Relaxed structures from a DFT study of an adlayer of CH3O on Si-terminated CoSi2(111)

They can include metastable forms and reference structures, such as a clean host or a free molecule. Learned potentials proposed many of the starting structures, and made any amorphous part.

A slab (CCo36H3OSi72), relaxed in rev-vdW-DF2 with the first 54 atoms held:
113
Lattice="11.3475 0 0 -5.6737 9.8272 0 0 0 27.5" pbc="T T F"
Si 0 2.184 6
Si 3.783 2.184 6
Si 7.565 2.184 6
Si -1.891 5.46 6
Si 1.891 5.46 6
Si 5.674 5.46 6
Si -3.782 8.735 6
Si 0 8.735 6
Si 3.783 8.735 6
Co 1.891 1.092 6.772
Co 5.674 1.092 6.772
Co 9.456 1.092 6.772
Co 0 4.368 6.772
Co 3.783 4.368 6.772
Co 7.565 4.368 6.772
Co -1.891 7.643 6.772
Co 1.891 7.643 6.772
Co 5.674 7.643 6.772
Si 0 0 7.544
Si 3.783 0 7.544
Si 7.565 0 7.544
Si -1.891 3.276 7.544
Si 1.891 3.276 7.544
Si 5.674 3.276 7.544
Si -3.783 6.552 7.544
Si 0 6.552 7.544
Si 3.783 6.552 7.544
Si 1.891 1.092 9.088
Si 5.674 1.092 9.088
Si 9.456 1.092 9.088
Si 0 4.368 9.088
Si 3.783 4.368 9.088
Si 7.565 4.368 9.088
Si -1.891 7.643 9.088
Si 1.891 7.643 9.088
Si 5.674 7.643 9.088
Co 0 0 9.861
Co 3.783 0 9.861
Co 7.565 0 9.861
Co -1.891 3.276 9.861
Co 1.891 3.276 9.861
Co 5.674 3.276 9.861
Co -3.783 6.552 9.861
Co 0 6.552 9.861
Co 3.783 6.552 9.861
Si 0 2.184 10.633
Si 3.783 2.184 10.633
Si 7.565 2.184 10.633
Si -1.891 5.46 10.633
Si 1.891 5.46 10.633
Si 5.674 5.46 10.633
Si -3.782 8.735 10.633
Si 0 8.735 10.633
Si 3.783 8.735 10.633
Si -1.856 3.257 12.193
Si 1.926 3.256 12.188
Si 5.708 3.257 12.192
Si -3.749 6.532 12.196
Si 0.034 6.53 12.193
Si 3.816 6.531 12.193
Si -5.639 9.809 12.193
Si -1.859 9.807 12.192
Si 1.924 9.809 12.18
Co 0.035 2.169 12.934
Co 3.81 2.168 12.933
Co 7.596 2.171 12.944
Co -1.861 5.442 12.945
Co 1.922 5.436 12.932
Co 5.704 5.442 12.945
Co -3.753 8.718 12.945
Co 0.027 8.715 12.943
Co 3.815 8.716 12.943
Si 1.918 1.078 13.709
Si 5.702 1.076 13.683
Si 9.479 1.076 13.683
Si 0.026 4.354 13.71
Si 3.807 4.352 13.709
Si 7.59 4.353 13.712
Si -1.866 7.629 13.712
Si 1.916 7.631 13.681
Si 5.698 7.629 13.712
Si 0.038 2.176 15.246
Si 3.799 2.176 15.246
Si 1.918 5.432 15.244
Si 7.592 2.162 15.279
Si -1.862 5.444 15.263
Si 5.699 5.445 15.263
Si -3.756 8.723 15.263
Si 0.03 8.725 15.276
Si 3.805 8.725 15.277
Co 1.917 1.081 16.014
Co 5.691 1.085 15.959
Co 9.49 1.086 15.96
Co 0.027 4.354 16.017
Co 3.805 4.353 16.015
Co 7.59 4.361 16.015
Co -1.87 7.628 16.016
Co 1.915 7.622 15.958
Co 5.7 7.628 16.015
Si -1.868 3.259 16.674
Si 1.911 3.265 16.697
Si 5.69 3.258 16.675
Si -3.764 6.543 16.691
Si 0.03 6.544 16.671
Si 3.791 6.542 16.671
Si -5.659 9.826 16.673
Si -1.866 9.824 16.674
Si 1.908 9.798 16.787
O 1.919 9.74 18.444
H 8.543 1.602 19.228
H 6.75 1.692 19.157
C 7.61 1.024 19.34
H 7.55 0.626 20.361

A slab (CCo36H3OSi72), relaxed in rev-vdW-DF2 with the first 54 atoms held:
113
Lattice="11.3475 0 0 -5.6737 9.8272 0 0 0 27.5" pbc="T T F"
Si 0 2.184 6
Si 3.783 2.184 6
Si 7.565 2.184 6
Si -1.891 5.46 6
Si 1.891 5.46 6
Si 5.674 5.46 6
Si -3.782 8.735 6
Si 0 8.735 6
Si 3.783 8.735 6
Co 1.891 1.092 6.772
Co 5.674 1.092 6.772
Co 9.456 1.092 6.772
Co 0 4.368 6.772
Co 3.783 4.368 6.772
Co 7.565 4.368 6.772
Co -1.891 7.643 6.772
Co 1.891 7.643 6.772
Co 5.674 7.643 6.772
Si 0 0 7.544
Si 3.783 0 7.544
Si 7.565 0 7.544
Si -1.891 3.276 7.544
Si 1.891 3.276 7.544
Si 5.674 3.276 7.544
Si -3.783 6.552 7.544
Si 0 6.552 7.544
Si 3.783 6.552 7.544
Si 1.891 1.092 9.088
Si 5.674 1.092 9.088
Si 9.456 1.092 9.088
Si 0 4.368 9.088
Si 3.783 4.368 9.088
Si 7.565 4.368 9.088
Si -1.891 7.643 9.088
Si 1.891 7.643 9.088
Si 5.674 7.643 9.088
Co 0 0 9.861
Co 3.783 0 9.861
Co 7.565 0 9.861
Co -1.891 3.276 9.861
Co 1.891 3.276 9.861
Co 5.674 3.276 9.861
Co -3.783 6.552 9.861
Co 0 6.552 9.861
Co 3.783 6.552 9.861
Si 0 2.184 10.633
Si 3.783 2.184 10.633
Si 7.565 2.184 10.633
Si -1.891 5.46 10.633
Si 1.891 5.46 10.633
Si 5.674 5.46 10.633
Si -3.782 8.735 10.633
Si 0 8.735 10.633
Si 3.783 8.735 10.633
Si -1.856 3.261 12.194
Si 1.92 3.261 12.185
Si 5.707 3.262 12.188
Si -3.743 6.526 12.194
Si 0.03 6.527 12.194
Si 3.8 6.529 12.195
Si -5.646 9.824 12.194
Si -1.863 9.805 12.187
Si 1.922 9.809 12.189
Co 3.814 2.167 12.921
Co 7.597 2.168 12.931
Co 5.701 5.447 12.931
Co -3.759 8.715 12.927
Co 0.028 8.716 12.931
Co 3.809 8.721 12.939
Co 0.029 2.188 12.961
Co -1.852 5.435 12.958
Co 1.904 5.434 12.96
Si 1.918 1.082 13.69
Si 5.704 1.075 13.693
Si 9.482 1.083 13.713
Si 3.803 4.349 13.703
Si 7.587 4.353 13.71
Si -1.868 7.629 13.706
Si 1.912 7.627 13.711
Si 5.694 7.63 13.708
Si 0.019 4.358 13.791
Si 3.851 2.144 15.215
Si 7.581 2.17 15.242
Si 5.684 5.442 15.241
Si -3.765 8.724 15.236
Si 0.019 8.728 15.241
Si 0.036 2.191 15.274
Si -1.857 5.436 15.276
Si 1.905 5.429 15.272
Si 3.8 8.727 15.256
Co 1.923 1.085 15.982
Co 5.712 1.069 16.002
Co 9.489 1.085 16.019
Co 3.791 4.338 16.005
Co 7.57 4.366 16.012
Co -1.889 7.636 16.006
Co 1.914 7.622 16.016
Co 5.692 7.631 16.013
Co -0.001 4.372 16.167
Si 2.016 3.188 16.731
Si 9.383 3.242 16.688
Si 5.682 3.261 16.69
Si 3.812 6.533 16.669
Si -0.01 6.63 16.672
Si 7.563 6.551 16.691
Si -5.643 9.811 16.669
Si -1.876 9.824 16.683
Si 1.913 9.815 16.703
O 0.929 3.688 17.962
H 1.89 5.375 18.785
C 1.261 4.524 19.089
H 0.318 4.89 19.515
H 1.797 3.912 19.829

A slab (CCo36H3OSi72), relaxed in rev-vdW-DF2 with the first 54 atoms held:
113
Lattice="11.3475 0 0 -5.6737 9.8272 0 0 0 27.5" pbc="T T F"
Si 0 2.184 6
Si 3.783 2.184 6
Si 7.565 2.184 6
Si -1.891 5.46 6
Si 1.891 5.46 6
Si 5.674 5.46 6
Si -3.782 8.735 6
Si 0 8.735 6
Si 3.783 8.735 6
Co 1.891 1.092 6.772
Co 5.674 1.092 6.772
Co 9.456 1.092 6.772
Co 0 4.368 6.772
Co 3.783 4.368 6.772
Co 7.565 4.368 6.772
Co -1.891 7.643 6.772
Co 1.891 7.643 6.772
Co 5.674 7.643 6.772
Si 0 0 7.544
Si 3.783 0 7.544
Si 7.565 0 7.544
Si -1.891 3.276 7.544
Si 1.891 3.276 7.544
Si 5.674 3.276 7.544
Si -3.783 6.552 7.544
Si 0 6.552 7.544
Si 3.783 6.552 7.544
Si 1.891 1.092 9.088
Si 5.674 1.092 9.088
Si 9.456 1.092 9.088
Si 0 4.368 9.088
Si 3.783 4.368 9.088
Si 7.565 4.368 9.088
Si -1.891 7.643 9.088
Si 1.891 7.643 9.088
Si 5.674 7.643 9.088
Co 0 0 9.861
Co 3.783 0 9.861
Co 7.565 0 9.861
Co -1.891 3.276 9.861
Co 1.891 3.276 9.861
Co 5.674 3.276 9.861
Co -3.783 6.552 9.861
Co 0 6.552 9.861
Co 3.783 6.552 9.861
Si 0 2.184 10.633
Si 3.783 2.184 10.633
Si 7.565 2.184 10.633
Si -1.891 5.46 10.633
Si 1.891 5.46 10.633
Si 5.674 5.46 10.633
Si -3.782 8.735 10.633
Si 0 8.735 10.633
Si 3.783 8.735 10.633
Si -1.859 3.256 12.192
Si 1.923 3.257 12.18
Si 5.708 3.257 12.193
Si -3.748 6.532 12.188
Si 0.033 6.533 12.192
Si 3.818 6.533 12.193
Si -5.64 9.806 12.193
Si -1.858 9.806 12.193
Si 1.925 9.808 12.196
Co 0.027 2.163 12.944
Co 3.815 2.165 12.943
Co 7.595 2.167 12.945
Co -1.864 5.444 12.933
Co 1.922 5.446 12.943
Co 5.709 5.445 12.932
Co -3.752 8.713 12.934
Co 0.03 8.718 12.945
Co 3.813 8.718 12.945
Si 1.916 1.08 13.683
Si 5.698 1.078 13.712
Si 9.481 1.078 13.712
Si 0.028 4.351 13.682
Si 3.806 4.352 13.681
Si 7.59 4.354 13.709
Si -1.866 7.628 13.709
Si 1.916 7.629 13.712
Si 5.699 7.628 13.71
Si -1.876 5.45 15.246
Si 5.71 5.45 15.244
Si -3.757 8.706 15.246
Si 0.032 2.172 15.279
Si 3.802 2.17 15.277
Si 7.59 2.17 15.263
Si 1.915 5.439 15.276
Si 0.024 8.719 15.263
Si 3.81 8.718 15.263
Co 1.913 1.066 15.96
Co 5.7 1.077 16.015
Co 9.475 1.074 16.015
Co 0.014 4.357 15.958
Co 3.813 4.358 15.958
Co 7.588 4.356 16.015
Co -1.869 7.627 16.014
Co 1.915 7.633 16.016
Co 5.699 7.627 16.017
Si -1.868 3.271 16.674
Si 5.685 3.274 16.671
Si -3.764 6.54 16.697
Si 0.015 6.531 16.673
Si 3.804 6.53 16.671
Si -5.647 9.816 16.674
Si -1.883 9.815 16.673
Si 1.907 9.816 16.691
Si 1.924 3.277 16.786
O 1.978 3.293 18.444
H 0.931 1.649 19.204
H 0.019 3.196 19.173
C 1.011 2.742 19.337
H 1.345 2.96 20.36

A slab (C4Co36H12O4Si72), relaxed in rev-vdW-DF2 with the first 54 atoms held:
128
Lattice="11.3475 0 0 -5.6737 9.8272 0 0 0 27.5" pbc="T T F"
Si 0 2.184 6
Si 3.783 2.184 6
Si 7.565 2.184 6
Si -1.891 5.46 6
Si 1.891 5.46 6
Si 5.674 5.46 6
Si -3.782 8.735 6
Si 0 8.735 6
Si 3.783 8.735 6
Co 1.891 1.092 6.772
Co 5.674 1.092 6.772
Co 9.456 1.092 6.772
Co 0 4.368 6.772
Co 3.783 4.368 6.772
Co 7.565 4.368 6.772
Co -1.891 7.643 6.772
Co 1.891 7.643 6.772
Co 5.674 7.643 6.772
Si 0 0 7.544
Si 3.783 0 7.544
Si 7.565 0 7.544
Si -1.891 3.276 7.544
Si 1.891 3.276 7.544
Si 5.674 3.276 7.544
Si -3.783 6.552 7.544
Si 0 6.552 7.544
Si 3.783 6.552 7.544
Si 1.891 1.092 9.088
Si 5.674 1.092 9.088
Si 9.456 1.092 9.088
Si 0 4.368 9.088
Si 3.783 4.368 9.088
Si 7.565 4.368 9.088
Si -1.891 7.643 9.088
Si 1.891 7.643 9.088
Si 5.674 7.643 9.088
Co 0 0 9.861
Co 3.783 0 9.861
Co 7.565 0 9.861
Co -1.891 3.276 9.861
Co 1.891 3.276 9.861
Co 5.674 3.276 9.861
Co -3.783 6.552 9.861
Co 0 6.552 9.861
Co 3.783 6.552 9.861
Si 0 2.184 10.633
Si 3.783 2.184 10.633
Si 7.565 2.184 10.633
Si -1.891 5.46 10.633
Si 1.891 5.46 10.633
Si 5.674 5.46 10.633
Si -3.782 8.735 10.633
Si 0 8.735 10.633
Si 3.783 8.735 10.633
Si -1.861 3.255 12.185
Si 1.915 3.263 12.179
Si 5.695 3.259 12.189
Si -3.758 6.539 12.184
Si 0.026 6.538 12.173
Si 3.805 6.536 12.189
Si -5.649 9.813 12.175
Si -1.866 9.818 12.176
Si 1.916 9.815 12.188
Co 7.589 2.176 12.938
Co -1.873 5.439 12.939
Co 5.7 5.445 12.936
Co 3.805 8.723 12.947
Co 0.024 2.166 12.959
Co 3.802 2.174 12.97
Co 1.914 5.45 12.972
Co -3.762 8.726 12.953
Co 0.025 8.728 12.962
Si -1.871 7.631 13.625
Si 1.908 1.081 13.65
Si 5.689 1.082 13.677
Si 9.473 1.081 13.672
Si 0.017 4.357 13.651
Si 3.799 4.359 13.677
Si 7.581 4.358 13.692
Si 1.905 7.635 13.67
Si 5.69 7.637 13.672
Si 7.574 2.184 15.24
Si 5.696 5.447 15.236
Si 0.002 2.155 15.29
Si 3.797 2.183 15.309
Si -1.884 5.432 15.256
Si 1.895 5.454 15.316
Si -3.781 8.723 15.286
Si 0.009 8.723 15.303
Si 3.798 8.73 15.266
Co 1.902 1.077 15.894
Co 0 4.346 15.917
Co -1.892 7.612 15.876
Co 5.69 1.093 15.966
Co 9.45 1.086 15.959
Co 3.808 4.373 15.962
Co 7.566 4.356 16.008
Co 1.904 7.639 15.955
Co 5.678 7.627 15.963
Si 7.567 0.003 16.627
Si 5.685 3.272 16.645
Si 9.458 3.27 16.625
Si 7.566 6.545 16.608
Si 3.798 6.552 16.631
Si 1.891 3.292 16.677
Si -0.008 6.551 16.712
Si -1.865 9.793 16.676
Si 5.651 9.8 16.707
O 0.086 0.215 18.349
O 2.057 3.062 18.315
O -2.052 9.674 18.327
O 0.056 6.527 18.379
H 0.101 2.835 19.038
H -1.61 5.429 19.029
H 3.963 1.723 19.187
H -1.749 7.216 19.177
H -4.195 8.715 19.167
H 5.326 0.554 19.313
C 4.23 0.664 19.333
C 1.078 3.241 19.342
C -1.06 6.36 19.257
C -5.214 9.091 19.349
H 5.428 8.245 19.366
H 0.978 4.311 19.578
H 1.43 2.696 20.23
H 3.846 0.322 20.305
H -0.667 6.3 20.282
H -5.242 9.61 20.318

A slab (C4Co36H12O4Si72), relaxed in rev-vdW-DF2 with the first 54 atoms held:
128
Lattice="11.3475 0 0 -5.6737 9.8272 0 0 0 27.5" pbc="T T F"
Si 0 2.184 6
Si 3.783 2.184 6
Si 7.565 2.184 6
Si -1.891 5.46 6
Si 1.891 5.46 6
Si 5.674 5.46 6
Si -3.782 8.735 6
Si 0 8.735 6
Si 3.783 8.735 6
Co 1.891 1.092 6.772
Co 5.674 1.092 6.772
Co 9.456 1.092 6.772
Co 0 4.368 6.772
Co 3.783 4.368 6.772
Co 7.565 4.368 6.772
Co -1.891 7.643 6.772
Co 1.891 7.643 6.772
Co 5.674 7.643 6.772
Si 0 0 7.544
Si 3.783 0 7.544
Si 7.565 0 7.544
Si -1.891 3.276 7.544
Si 1.891 3.276 7.544
Si 5.674 3.276 7.544
Si -3.783 6.552 7.544
Si 0 6.552 7.544
Si 3.783 6.552 7.544
Si 1.891 1.092 9.088
Si 5.674 1.092 9.088
Si 9.456 1.092 9.088
Si 0 4.368 9.088
Si 3.783 4.368 9.088
Si 7.565 4.368 9.088
Si -1.891 7.643 9.088
Si 1.891 7.643 9.088
Si 5.674 7.643 9.088
Co 0 0 9.861
Co 3.783 0 9.861
Co 7.565 0 9.861
Co -1.891 3.276 9.861
Co 1.891 3.276 9.861
Co 5.674 3.276 9.861
Co -3.783 6.552 9.861
Co 0 6.552 9.861
Co 3.783 6.552 9.861
Si 0 2.184 10.633
Si 3.783 2.184 10.633
Si 7.565 2.184 10.633
Si -1.891 5.46 10.633
Si 1.891 5.46 10.633
Si 5.674 5.46 10.633
Si -3.782 8.735 10.633
Si 0 8.735 10.633
Si 3.783 8.735 10.633
Si -1.866 3.262 12.185
Si 1.917 3.26 12.191
Si 5.692 3.263 12.174
Si -3.762 6.54 12.174
Si 0.026 6.54 12.174
Si 3.808 6.539 12.188
Si -5.646 9.813 12.187
Si -1.87 9.817 12.176
Si 1.915 9.812 12.186
Co 0.019 2.171 12.942
Co 7.589 2.168 12.944
Co -1.867 5.448 12.946
Co 1.913 5.448 12.947
Co 3.806 8.729 12.939
Co 3.8 2.171 12.977
Co 5.69 5.45 12.962
Co -3.764 8.725 12.966
Co 0.022 8.724 12.955
Si 5.69 1.085 13.645
Si 7.579 4.36 13.628
Si -1.874 7.634 13.623
Si 1.907 1.081 13.683
Si 9.473 1.083 13.694
Si 0.018 4.363 13.67
Si 3.801 4.359 13.674
Si 1.908 7.633 13.668
Si 5.691 7.634 13.676
Si 0.004 2.172 15.245
Si 3.799 8.742 15.242
Si 3.799 2.166 15.325
Si 7.596 2.169 15.261
Si -1.86 5.459 15.284
Si 1.893 5.462 15.272
Si 5.694 5.455 15.305
Si -3.78 8.731 15.313
Si 0.025 8.716 15.29
Co 5.704 1.087 15.902
Co 7.593 4.352 15.882
Co -1.883 7.642 15.87
Co 1.884 1.094 15.97
Co 9.475 1.086 16.013
Co 0.014 4.354 15.954
Co 3.79 4.362 15.958
Co 1.917 7.641 15.95
Co 5.674 7.647 15.961
Si -1.881 3.281 16.617
Si 1.884 3.286 16.625
Si 3.783 6.553 16.627
Si 1.909 9.814 16.62
Si 5.7 3.289 16.697
Si 7.567 6.527 16.701
Si -0.001 6.561 16.721
Si -1.87 9.81 16.687
Si 5.672 9.824 16.658
O 3.895 0.225 18.326
O 5.852 3.224 18.351
O -0.072 6.624 18.389
O 7.512 6.589 18.359
H 1.037 5.015 19.139
H -2.166 5.604 19.148
H 4.054 2.56 19.185
H 7.631 4.687 19.22
H 1.872 6.606 19.162
C 4.816 3.34 19.332
H 4.343 4.334 19.282
C -3.253 5.682 19.304
C 0.9 6.1 19.293
H -3.252 8.947 19.321
H -1.595 8.264 19.388
C -2.181 9.195 19.4
H 5.286 3.209 20.317
H -3.445 6.094 20.306
H 0.534 6.278 20.314
H -1.996 9.741 20.336

A slab (C4Co36H12O4Si72), relaxed in rev-vdW-DF2 with the first 54 atoms held:
128
Lattice="11.3475 0 0 -5.6737 9.8272 0 0 0 27.5" pbc="T T F"
Si 0 2.184 6
Si 3.783 2.184 6
Si 7.565 2.184 6
Si -1.891 5.46 6
Si 1.891 5.46 6
Si 5.674 5.46 6
Si -3.782 8.735 6
Si 0 8.735 6
Si 3.783 8.735 6
Co 1.891 1.092 6.772
Co 5.674 1.092 6.772
Co 9.456 1.092 6.772
Co 0 4.368 6.772
Co 3.783 4.368 6.772
Co 7.565 4.368 6.772
Co -1.891 7.643 6.772
Co 1.891 7.643 6.772
Co 5.674 7.643 6.772
Si 0 0 7.544
Si 3.783 0 7.544
Si 7.565 0 7.544
Si -1.891 3.276 7.544
Si 1.891 3.276 7.544
Si 5.674 3.276 7.544
Si -3.783 6.552 7.544
Si 0 6.552 7.544
Si 3.783 6.552 7.544
Si 1.891 1.092 9.088
Si 5.674 1.092 9.088
Si 9.456 1.092 9.088
Si 0 4.368 9.088
Si 3.783 4.368 9.088
Si 7.565 4.368 9.088
Si -1.891 7.643 9.088
Si 1.891 7.643 9.088
Si 5.674 7.643 9.088
Co 0 0 9.861
Co 3.783 0 9.861
Co 7.565 0 9.861
Co -1.891 3.276 9.861
Co 1.891 3.276 9.861
Co 5.674 3.276 9.861
Co -3.783 6.552 9.861
Co 0 6.552 9.861
Co 3.783 6.552 9.861
Si 0 2.184 10.633
Si 3.783 2.184 10.633
Si 7.565 2.184 10.633
Si -1.891 5.46 10.633
Si 1.891 5.46 10.633
Si 5.674 5.46 10.633
Si -3.782 8.735 10.633
Si 0 8.735 10.633
Si 3.783 8.735 10.633
Si -1.863 3.26 12.189
Si 1.911 3.262 12.177
Si 5.692 3.258 12.186
Si -3.758 6.542 12.186
Si 0.023 6.536 12.189
Si 3.801 6.538 12.173
Si -5.651 9.816 12.176
Si -1.868 9.817 12.176
Si 1.915 9.815 12.188
Co 7.585 2.177 12.938
Co -1.875 5.446 12.939
Co 5.698 5.443 12.936
Co 0.019 8.724 12.948
Co 0.02 2.17 12.968
Co 3.799 2.171 12.96
Co 1.908 5.447 12.967
Co -3.756 8.728 12.954
Co 3.8 8.726 12.963
Si 1.906 1.083 13.649
Si 3.797 4.362 13.648
Si 5.688 7.634 13.63
Si 5.688 1.082 13.672
Si 9.472 1.083 13.677
Si 0.016 4.356 13.679
Si 7.58 4.359 13.693
Si -1.875 7.636 13.671
Si 1.908 7.634 13.668
Si 7.575 2.188 15.241
Si -1.888 5.444 15.242
Si 0.004 2.175 15.309
Si 3.799 2.174 15.293
Si 5.696 5.444 15.252
Si 1.905 5.458 15.311
Si -3.75 8.728 15.286
Si 0.002 8.736 15.27
Si 3.792 8.722 15.307
Co 1.902 1.083 15.893
Co 3.802 4.368 15.914
Co 1.89 7.643 15.948
Co 5.696 7.628 15.886
Co 5.693 1.094 15.959
Co 9.453 1.094 15.961
Co -0.005 4.365 15.966
Co 7.577 4.359 16.009
Co -1.879 7.624 15.956
Si 7.56 0.008 16.627
Si 5.678 3.275 16.624
Si 9.452 3.277 16.645
Si -0.004 6.545 16.631
Si 7.565 6.548 16.613
Si 1.896 3.296 16.685
Si 3.812 6.559 16.713
Si -1.856 9.816 16.706
Si 5.661 9.792 16.682
O 0.057 0.143 18.331
O 2.042 3.114 18.335
O 3.902 6.681 18.37
O -2.061 9.772 18.357
H 1.957 6.273 19.041
H 4.008 1.834 19.162
H 0.288 2.337 19.164
H -4.1 8.795 19.159
H 5.332 0.628 19.331
C 4.24 0.772 19.34
C 0.998 3.163 19.315
H 0.46 4.123 19.268
C 3.011 6.14 19.346
H 5.581 8.114 19.28
C -5.163 9.032 19.318
H 3.209 5.068 19.492
H 3.84 0.473 20.32
H 1.474 3.059 20.302
H 3.179 6.684 20.286
H -5.282 9.517 20.298

A slab (C4Co36H12O4Si72), relaxed in rev-vdW-DF2 with the first 54 atoms held:
128
Lattice="11.3475 0 0 -5.6737 9.8272 0 0 0 27.5" pbc="T T F"
Si 0 2.184 6
Si 3.783 2.184 6
Si 7.565 2.184 6
Si -1.891 5.46 6
Si 1.891 5.46 6
Si 5.674 5.46 6
Si -3.782 8.735 6
Si 0 8.735 6
Si 3.783 8.735 6
Co 1.891 1.092 6.772
Co 5.674 1.092 6.772
Co 9.456 1.092 6.772
Co 0 4.368 6.772
Co 3.783 4.368 6.772
Co 7.565 4.368 6.772
Co -1.891 7.643 6.772
Co 1.891 7.643 6.772
Co 5.674 7.643 6.772
Si 0 0 7.544
Si 3.783 0 7.544
Si 7.565 0 7.544
Si -1.891 3.276 7.544
Si 1.891 3.276 7.544
Si 5.674 3.276 7.544
Si -3.783 6.552 7.544
Si 0 6.552 7.544
Si 3.783 6.552 7.544
Si 1.891 1.092 9.088
Si 5.674 1.092 9.088
Si 9.456 1.092 9.088
Si 0 4.368 9.088
Si 3.783 4.368 9.088
Si 7.565 4.368 9.088
Si -1.891 7.643 9.088
Si 1.891 7.643 9.088
Si 5.674 7.643 9.088
Co 0 0 9.861
Co 3.783 0 9.861
Co 7.565 0 9.861
Co -1.891 3.276 9.861
Co 1.891 3.276 9.861
Co 5.674 3.276 9.861
Co -3.783 6.552 9.861
Co 0 6.552 9.861
Co 3.783 6.552 9.861
Si 0 2.184 10.633
Si 3.783 2.184 10.633
Si 7.565 2.184 10.633
Si -1.891 5.46 10.633
Si 1.891 5.46 10.633
Si 5.674 5.46 10.633
Si -3.782 8.735 10.633
Si 0 8.735 10.633
Si 3.783 8.735 10.633
Si -1.863 3.254 12.183
Si 1.917 3.273 12.193
Si 5.7 3.257 12.186
Si -3.758 6.533 12.172
Si 0.032 6.539 12.193
Si 3.8 6.534 12.182
Si -5.653 9.807 12.191
Si -1.859 9.806 12.178
Si 1.919 9.802 12.179
Co 0.025 2.174 12.941
Co 3.804 2.172 12.942
Co 7.592 2.163 12.934
Co -1.865 5.434 12.932
Co 5.693 5.438 12.944
Co 1.911 5.458 12.966
Co -3.758 8.72 12.957
Co 0.036 8.716 12.966
Co 3.796 8.71 12.964
Si 5.694 1.078 13.643
Si -1.87 7.624 13.638
Si 5.69 7.624 13.65
Si 1.914 1.081 13.672
Si 9.472 1.076 13.677
Si 0.019 4.361 13.705
Si 3.799 4.362 13.691
Si 7.588 4.356 13.658
Si 1.904 7.64 13.769
Si 0.006 2.196 15.248
Si -1.877 5.45 15.25
Si 3.779 2.184 15.266
Si 7.59 2.173 15.252
Si 5.739 5.435 15.257
Si 1.913 5.467 15.272
Si -3.769 8.735 15.303
Si 0.053 8.745 15.314
Si 3.775 8.734 15.28
Co 5.673 1.113 15.893
Co 7.601 4.357 15.944
Co 5.672 7.629 15.92
Co -1.871 7.65 15.893
Co 1.891 1.104 15.953
Co 9.471 1.093 15.964
Co 0.025 4.37 16.021
Co 3.798 4.378 15.994
Co 1.898 7.656 16.108
Si 0.005 0.003 16.613
Si 5.695 3.281 16.619
Si -0.065 6.549 16.617
Si 3.768 0 16.734
Si -1.876 3.271 16.661
Si 1.906 3.269 16.653
Si 3.872 6.506 16.651
Si -3.745 6.57 16.726
Si 7.551 0.07 16.763
O 2.985 7.191 17.942
O 7.44 0.044 18.428
O 3.789 0.147 18.388
O -3.703 6.612 18.395
H 1.931 5.579 18.794
H 6.227 5.179 18.977
H 8.315 1.827 19.093
C 2.423 6.521 19.083
H 6.521 1.768 19.172
H -0.339 8.808 19.179
C 7.446 1.176 19.294
C 6.604 6.177 19.267
H 5.767 6.896 19.26
H -1.987 8.087 19.285
C -1.407 9.02 19.345
H 1.694 7.207 19.534
H 3.231 6.309 19.799
H 7.506 0.805 20.327
H 7.022 6.118 20.282
H -1.534 9.471 20.34
